Relaxed structures from a DFT study of SiH4 adsorbed on β-Si3N4(0001) with 6.0 Cl and 6.0 NH per nm²

They can include metastable forms and reference structures, such as a clean host or a free molecule. Learned potentials proposed many of the starting structures, and made any amorphous part.

A slab (Cl9H31N60Si46), relaxed in r2SCAN+rVV10 with the first 60 atoms held:
146
Lattice="13.1581 0 0 -6.5791 11.3953 0 0 0 26" pbc="T T F"
H 10.907 0.976 5
H 6.859 1.361 5
H 1.971 1.461 5
H 4.328 4.775 5
H 0.28 5.159 5
H 8.55 5.26 5
H -2.251 8.573 5
H 6.859 8.957 5
H 1.971 9.058 5
H 4.546 1.866 5.36
H -0.657 2.727 5.36
H 9.268 3.005 5.359
H -2.033 5.664 5.36
H 5.922 6.525 5.36
H 2.689 6.803 5.359
H 4.546 9.463 5.36
H -0.657 10.323 5.36
H -3.89 10.602 5.359
N 8.772 0 6.197
Si 10.487 0.212 6.197
Si 7.731 1.379 6.197
Si 1.52 2.207 6.197
N -0.203 2.392 6.197
N 4.609 2.426 6.197
N 8.752 2.779 6.197
N 2.193 3.798 6.197
Si 3.908 4.011 6.197
Si 1.152 5.177 6.197
Si 8.099 6.006 6.197
N -1.97 6.225 6.197
N 6.376 6.191 6.197
N 2.173 6.577 6.197
N -4.386 7.597 6.197
Si -2.672 7.809 6.197
Si 7.731 8.975 6.197
Si 1.52 9.804 6.197
N -0.203 9.989 6.197
N 4.609 10.023 6.197
N -4.406 10.375 6.197
N 4.386 0 7.649
N 10.985 1.02 7.649
N 1.97 1.372 7.649
N 6.782 1.406 7.649
Si 5.059 1.591 7.649
Si -1.152 2.42 7.649
Si 9.251 3.586 7.649
N -2.193 3.799 7.649
N 4.406 4.818 7.649
N 0.203 5.205 7.649
N 8.549 5.171 7.649
Si -1.52 5.389 7.649
Si 5.427 6.218 7.649
Si 2.672 7.384 7.649
N 4.386 7.597 7.649
N -2.173 8.617 7.649
N 1.97 8.969 7.649
N 6.782 9.003 7.649
Si 5.059 9.188 7.649
Si -1.152 10.017 7.649
Si -3.908 11.183 7.649
N 8.772 0 9.105
Si 10.488 0.205 9.098
Si 7.736 1.384 9.098
Si 1.513 2.209 9.098
N -0.214 2.389 9.097
N 4.618 2.418 9.099
N 8.755 2.79 9.097
N 2.193 3.798 9.105
Si 3.91 4.004 9.099
Si 1.157 5.182 9.098
Si 8.091 6.008 9.098
N -1.961 6.217 9.097
N 6.364 6.187 9.098
N 2.176 6.588 9.098
N -4.386 7.597 9.105
Si -2.669 7.803 9.098
Si 7.736 8.981 9.098
Si 1.512 9.806 9.098
N -0.214 9.986 9.098
N 4.618 10.015 9.098
N -4.404 10.387 9.098
N 10.969 1.026 10.55
N 4.386 0 10.648
N 1.982 1.383 10.551
N 6.786 1.39 10.551
Si 5.069 1.587 10.559
Si -1.161 2.414 10.556
Si 9.249 3.597 10.556
N -2.193 3.799 10.645
N 4.389 4.823 10.552
N 0.207 5.188 10.55
N 8.562 5.182 10.55
Si -1.51 5.386 10.557
Si 5.419 6.211 10.558
Si 2.67 7.395 10.558
N 4.386 7.597 10.648
N -2.189 8.622 10.551
N 1.983 8.98 10.551
N 6.786 8.986 10.551
Si 5.07 9.184 10.558
Si -1.16 10.01 10.558
Si -3.909 11.193 10.558
N -0.144 2.396 11.92
N 4.577 2.478 11.925
N 8.724 2.725 11.92
N 6.438 6.19 11.923
N -2.001 6.277 11.921
N 2.142 6.523 11.922
N -0.141 9.99 11.923
N 4.579 10.077 11.922
N -4.435 10.321 11.923
Si 10.466 0.22 11.992
Si 7.738 1.356 11.991
Si 1.534 2.224 11.991
Si 3.886 4.018 11.994
Si 1.155 5.154 11.993
Si 8.117 6.021 11.993
Si -2.693 7.816 11.993
Si 7.736 8.953 11.993
Si 1.537 9.819 11.993
N 8.773 0 12.059
N 2.193 3.798 12.061
N -4.386 7.596 12.06
H 4.58 1.952 12.79
H -0.601 2.658 12.784
H 9.18 2.989 12.784
H -2.001 5.75 12.785
H 5.981 6.454 12.786
H 2.6 6.786 12.786
H 4.58 9.55 12.786
H -0.598 10.256 12.787
H -3.971 10.579 12.785
Cl 10.968 1.099 13.796
Cl 2.027 1.345 13.796
Cl 6.729 1.357 13.795
Cl 4.387 4.897 13.797
Cl 0.144 5.149 13.797
Cl 8.627 5.146 13.796
Cl -2.191 8.694 13.796
Cl 2.048 8.946 13.797
Cl 6.724 8.948 13.797
H -2.194 11.286 15.636
H 4.508 2.272 16.033
Si 4.226 0.957 16.654
H 2.837 0.937 17.169
H 5.176 0.717 17.766

A slab (Cl9H31N60Si46), relaxed in r2SCAN+rVV10 with the first 60 atoms held:
146
Lattice="13.1581 0 0 -6.5791 11.3953 0 0 0 26" pbc="T T F"
H 10.907 0.976 5
H 6.859 1.361 5
H 1.971 1.461 5
H 4.328 4.775 5
H 0.28 5.159 5
H 8.55 5.26 5
H -2.251 8.573 5
H 6.859 8.957 5
H 1.971 9.058 5
H 4.546 1.866 5.36
H -0.657 2.727 5.36
H 9.268 3.005 5.359
H -2.033 5.664 5.36
H 5.922 6.525 5.36
H 2.689 6.803 5.359
H 4.546 9.463 5.36
H -0.657 10.323 5.36
H -3.89 10.602 5.359
N 8.772 0 6.197
Si 10.487 0.212 6.197
Si 7.731 1.379 6.197
Si 1.52 2.207 6.197
N -0.203 2.392 6.197
N 4.609 2.426 6.197
N 8.752 2.779 6.197
N 2.193 3.798 6.197
Si 3.908 4.011 6.197
Si 1.152 5.177 6.197
Si 8.099 6.006 6.197
N -1.97 6.225 6.197
N 6.376 6.191 6.197
N 2.173 6.577 6.197
N -4.386 7.597 6.197
Si -2.672 7.809 6.197
Si 7.731 8.975 6.197
Si 1.52 9.804 6.197
N -0.203 9.989 6.197
N 4.609 10.023 6.197
N -4.406 10.375 6.197
N 4.386 0 7.649
N 10.985 1.02 7.649
N 1.97 1.372 7.649
N 6.782 1.406 7.649
Si 5.059 1.591 7.649
Si -1.152 2.42 7.649
Si 9.251 3.586 7.649
N -2.193 3.799 7.649
N 4.406 4.818 7.649
N 0.203 5.205 7.649
N 8.549 5.171 7.649
Si -1.52 5.389 7.649
Si 5.427 6.218 7.649
Si 2.672 7.384 7.649
N 4.386 7.597 7.649
N -2.173 8.617 7.649
N 1.97 8.969 7.649
N 6.782 9.003 7.649
Si 5.059 9.188 7.649
Si -1.152 10.017 7.649
Si -3.908 11.183 7.649
N 8.772 0 9.105
Si 10.488 0.205 9.098
Si 7.736 1.384 9.098
Si 1.513 2.209 9.098
N -0.214 2.388 9.097
N 4.618 2.418 9.098
N 8.755 2.789 9.097
N 2.193 3.798 9.105
Si 3.909 4.003 9.099
Si 1.157 5.182 9.098
Si 8.091 6.008 9.098
N -1.961 6.217 9.097
N 6.364 6.187 9.098
N 2.176 6.588 9.098
N -4.386 7.597 9.105
Si -2.669 7.803 9.098
Si 7.736 8.981 9.098
Si 1.512 9.806 9.099
N -0.215 9.986 9.098
N 4.617 10.015 9.098
N -4.404 10.387 9.098
N 8.561 5.182 10.55
N 4.386 0 10.647
N 10.969 1.025 10.551
N 1.982 1.383 10.551
N 6.786 1.391 10.551
Si 5.069 1.587 10.558
Si -1.16 2.413 10.556
Si 9.25 3.597 10.555
N -2.192 3.798 10.644
N 4.389 4.823 10.551
N 0.207 5.188 10.55
Si -1.509 5.385 10.556
Si 5.418 6.211 10.557
Si 2.669 7.395 10.558
N 4.386 7.597 10.647
N -2.189 8.621 10.551
N 1.981 8.98 10.552
N 6.786 8.987 10.551
Si 5.069 9.184 10.558
Si -1.16 10.01 10.559
Si -3.91 11.194 10.558
N -0.143 2.393 11.921
N 4.577 2.478 11.923
N 8.726 2.725 11.92
N 6.437 6.19 11.922
N -2.003 6.275 11.92
N 2.142 6.523 11.923
N -0.143 9.992 11.925
N 4.577 10.076 11.922
N -4.435 10.321 11.923
Si 10.465 0.22 11.993
Si 7.738 1.359 11.991
Si 1.536 2.223 11.993
Si 3.885 4.018 11.993
Si 1.155 5.154 11.993
Si 8.116 6.02 11.992
Si -2.694 7.813 11.991
Si 7.735 8.953 11.993
Si 1.536 9.82 11.994
N 8.772 0.001 12.06
N 2.192 3.798 12.06
N 8.771 7.596 12.059
H 4.571 1.949 12.786
H -0.6 2.656 12.785
H 9.182 2.99 12.783
H -2.001 5.748 12.784
H 5.98 6.452 12.786
H 2.598 6.788 12.787
H 4.577 9.549 12.786
H -0.599 10.258 12.789
H -3.977 10.584 12.787
Cl 10.966 1.098 13.797
Cl 2.043 1.349 13.796
Cl 6.731 1.369 13.796
Cl 4.387 4.896 13.798
Cl 0.143 5.15 13.797
Cl 8.625 5.146 13.796
Cl -2.188 8.682 13.797
Cl 2.046 8.946 13.798
Cl 6.724 8.949 13.797
H 4.303 0.109 15.581
H -0.303 10.174 16.009
Si -1.395 10.951 16.639
H 5.758 0.671 17.427
H -2.191 10.067 17.522

A slab (Cl9H31N60Si46), relaxed in r2SCAN+rVV10 with the first 60 atoms held:
146
Lattice="13.1581 0 0 -6.5791 11.3953 0 0 0 26" pbc="T T F"
H 10.907 0.976 5
H 6.859 1.361 5
H 1.971 1.461 5
H 4.328 4.775 5
H 0.28 5.159 5
H 8.55 5.26 5
H -2.251 8.573 5
H 6.859 8.957 5
H 1.971 9.058 5
H 4.546 1.866 5.36
H -0.657 2.727 5.36
H 9.268 3.005 5.359
H -2.033 5.664 5.36
H 5.922 6.525 5.36
H 2.689 6.803 5.359
H 4.546 9.463 5.36
H -0.657 10.323 5.36
H -3.89 10.602 5.359
N 8.772 0 6.197
Si 10.487 0.212 6.197
Si 7.731 1.379 6.197
Si 1.52 2.207 6.197
N -0.203 2.392 6.197
N 4.609 2.426 6.197
N 8.752 2.779 6.197
N 2.193 3.798 6.197
Si 3.908 4.011 6.197
Si 1.152 5.177 6.197
Si 8.099 6.006 6.197
N -1.97 6.225 6.197
N 6.376 6.191 6.197
N 2.173 6.577 6.197
N -4.386 7.597 6.197
Si -2.672 7.809 6.197
Si 7.731 8.975 6.197
Si 1.52 9.804 6.197
N -0.203 9.989 6.197
N 4.609 10.023 6.197
N -4.406 10.375 6.197
N 4.386 0 7.649
N 10.985 1.02 7.649
N 1.97 1.372 7.649
N 6.782 1.406 7.649
Si 5.059 1.591 7.649
Si -1.152 2.42 7.649
Si 9.251 3.586 7.649
N -2.193 3.799 7.649
N 4.406 4.818 7.649
N 0.203 5.205 7.649
N 8.549 5.171 7.649
Si -1.52 5.389 7.649
Si 5.427 6.218 7.649
Si 2.672 7.384 7.649
N 4.386 7.597 7.649
N -2.173 8.617 7.649
N 1.97 8.969 7.649
N 6.782 9.003 7.649
Si 5.059 9.188 7.649
Si -1.152 10.017 7.649
Si -3.908 11.183 7.649
N 8.772 0 9.105
Si 10.488 0.205 9.098
Si 7.736 1.384 9.098
Si 1.513 2.209 9.098
N -0.214 2.389 9.097
N 4.617 2.418 9.098
N 8.755 2.79 9.097
N 2.193 3.798 9.105
Si 3.909 4.004 9.099
Si 1.157 5.182 9.098
Si 8.091 6.008 9.098
N -1.962 6.217 9.097
N 6.365 6.187 9.098
N 2.176 6.588 9.098
N -4.386 7.597 9.105
Si -2.67 7.803 9.098
Si 7.736 8.981 9.098
Si 1.512 9.806 9.098
N -0.214 9.986 9.098
N 4.618 10.015 9.098
N -4.404 10.387 9.098
N 4.386 0 10.648
N 10.968 1.025 10.55
N 1.982 1.383 10.55
N 6.786 1.39 10.551
Si 5.069 1.588 10.558
Si -1.161 2.413 10.556
Si 9.249 3.597 10.557
N -2.193 3.798 10.645
N 4.389 4.824 10.551
N 0.207 5.188 10.55
N 8.562 5.182 10.55
Si -1.51 5.385 10.556
Si 5.419 6.211 10.557
Si 2.669 7.395 10.557
N 4.386 7.597 10.648
N -2.189 8.622 10.55
N 1.982 8.981 10.551
N 6.786 8.986 10.551
Si 5.069 9.184 10.558
Si -1.16 10.01 10.558
Si -3.909 11.194 10.558
N -0.143 2.394 11.921
N 4.578 2.479 11.923
N 8.722 2.725 11.921
N 6.437 6.19 11.922
N -2.002 6.277 11.92
N 2.142 6.524 11.922
N -0.142 9.99 11.923
N 4.579 10.077 11.923
N -4.435 10.321 11.923
Si 10.465 0.22 11.993
Si 7.736 1.357 11.992
Si 1.536 2.224 11.991
Si 3.886 4.018 11.993
Si 1.156 5.155 11.993
Si 8.116 6.02 11.992
Si -2.694 7.815 11.991
Si 7.735 8.953 11.993
Si 1.537 9.82 11.993
N 8.772 0 12.059
N 2.193 3.799 12.059
N -4.386 7.596 12.059
H 4.576 1.951 12.786
H -0.6 2.658 12.784
H 9.179 2.989 12.785
H -2.001 5.75 12.785
H 5.98 6.453 12.786
H 2.599 6.788 12.786
H 4.58 9.549 12.786
H -0.597 10.263 12.785
H -3.98 10.586 12.788
Cl 10.967 1.1 13.796
Cl 2.044 1.349 13.795
Cl 6.725 1.352 13.795
Cl 4.386 4.897 13.797
Cl 0.143 5.149 13.796
Cl 8.627 5.147 13.797
Cl -2.185 8.686 13.797
Cl 2.049 8.946 13.797
Cl 6.727 8.949 13.799
H 4.538 0.082 15.628
H -4.181 10.533 16.237
Si -2.811 10.83 16.717
H -2.137 9.57 17.109
H 3.702 0.349 17.881

A slab (Cl9H31N60Si46), relaxed in r2SCAN+rVV10 with the first 60 atoms held:
146
Lattice="13.1581 0 0 -6.5791 11.3953 0 0 0 26" pbc="T T F"
H 10.907 0.976 5
H 6.859 1.361 5
H 1.971 1.461 5
H 4.328 4.775 5
H 0.28 5.159 5
H 8.55 5.26 5
H -2.251 8.573 5
H 6.859 8.957 5
H 1.971 9.058 5
H 4.546 1.866 5.36
H -0.657 2.727 5.36
H 9.268 3.005 5.359
H -2.033 5.664 5.36
H 5.922 6.525 5.36
H 2.689 6.803 5.359
H 4.546 9.463 5.36
H -0.657 10.323 5.36
H -3.89 10.602 5.359
N 8.772 0 6.197
Si 10.487 0.212 6.197
Si 7.731 1.379 6.197
Si 1.52 2.207 6.197
N -0.203 2.392 6.197
N 4.609 2.426 6.197
N 8.752 2.779 6.197
N 2.193 3.798 6.197
Si 3.908 4.011 6.197
Si 1.152 5.177 6.197
Si 8.099 6.006 6.197
N -1.97 6.225 6.197
N 6.376 6.191 6.197
N 2.173 6.577 6.197
N -4.386 7.597 6.197
Si -2.672 7.809 6.197
Si 7.731 8.975 6.197
Si 1.52 9.804 6.197
N -0.203 9.989 6.197
N 4.609 10.023 6.197
N -4.406 10.375 6.197
N 4.386 0 7.649
N 10.985 1.02 7.649
N 1.97 1.372 7.649
N 6.782 1.406 7.649
Si 5.059 1.591 7.649
Si -1.152 2.42 7.649
Si 9.251 3.586 7.649
N -2.193 3.799 7.649
N 4.406 4.818 7.649
N 0.203 5.205 7.649
N 8.549 5.171 7.649
Si -1.52 5.389 7.649
Si 5.427 6.218 7.649
Si 2.672 7.384 7.649
N 4.386 7.597 7.649
N -2.173 8.617 7.649
N 1.97 8.969 7.649
N 6.782 9.003 7.649
Si 5.059 9.188 7.649
Si -1.152 10.017 7.649
Si -3.908 11.183 7.649
N 8.772 0 9.105
Si 10.488 0.205 9.098
Si 7.736 1.384 9.098
Si 1.512 2.209 9.098
N -0.214 2.389 9.097
N 4.617 2.418 9.098
N 8.755 2.79 9.097
N 2.193 3.798 9.105
Si 3.909 4.004 9.099
Si 1.157 5.182 9.098
Si 8.091 6.008 9.098
N -1.961 6.217 9.097
N 6.364 6.187 9.098
N 2.176 6.588 9.098
N -4.386 7.597 9.105
Si -2.669 7.802 9.098
Si 7.736 8.981 9.098
Si 1.512 9.806 9.099
N -0.215 9.985 9.098
N 4.618 10.015 9.098
N -4.404 10.387 9.098
N 4.386 0 10.647
N 10.968 1.025 10.55
N 1.982 1.383 10.55
N 6.786 1.39 10.551
Si 5.069 1.587 10.558
Si -1.161 2.413 10.556
Si 9.249 3.597 10.556
N -2.193 3.798 10.645
N 4.389 4.823 10.551
N 0.207 5.188 10.551
N 8.562 5.182 10.55
Si -1.51 5.385 10.556
Si 5.419 6.211 10.558
Si 2.669 7.395 10.558
N 4.386 7.597 10.648
N -2.189 8.621 10.551
N 1.982 8.98 10.551
N 6.786 8.987 10.551
Si 5.069 9.184 10.558
Si -1.16 10.01 10.558
Si -3.909 11.193 10.557
N -0.143 2.394 11.921
N 4.576 2.478 11.923
N 8.724 2.725 11.921
N 6.437 6.19 11.923
N -2.002 6.276 11.921
N 2.142 6.523 11.923
N -0.142 9.991 11.923
N 4.578 10.077 11.923
N -4.435 10.321 11.923
Si 10.466 0.22 11.993
Si 7.737 1.357 11.992
Si 1.535 2.224 11.991
Si 3.885 4.018 11.994
Si 1.155 5.155 11.993
Si 8.116 6.02 11.993
Si -2.693 7.815 11.993
Si 7.736 8.953 11.993
Si 1.537 9.82 11.994
N 8.773 0 12.06
N 2.192 3.799 12.06
N -4.386 7.596 12.06
H 4.583 1.953 12.788
H -0.6 2.658 12.785
H 9.181 2.99 12.784
H -2.002 5.748 12.785
H 5.98 6.452 12.787
H 2.599 6.787 12.787
H 4.578 9.549 12.786
H -0.598 10.257 12.787
H -3.968 10.577 12.784
Cl 10.968 1.098 13.797
Cl 2.032 1.347 13.797
Cl 6.728 1.358 13.796
Cl 4.387 4.893 13.799
Cl 8.625 5.146 13.797
Cl 0.144 5.15 13.797
Cl -2.191 8.691 13.796
Cl 2.046 8.945 13.798
Cl 6.725 8.949 13.798
H -2.022 11.185 15.577
H 4.346 2.096 16.262
Si 4.146 0.689 16.681
H 2.716 0.46 16.989
H 4.971 0.4 17.877
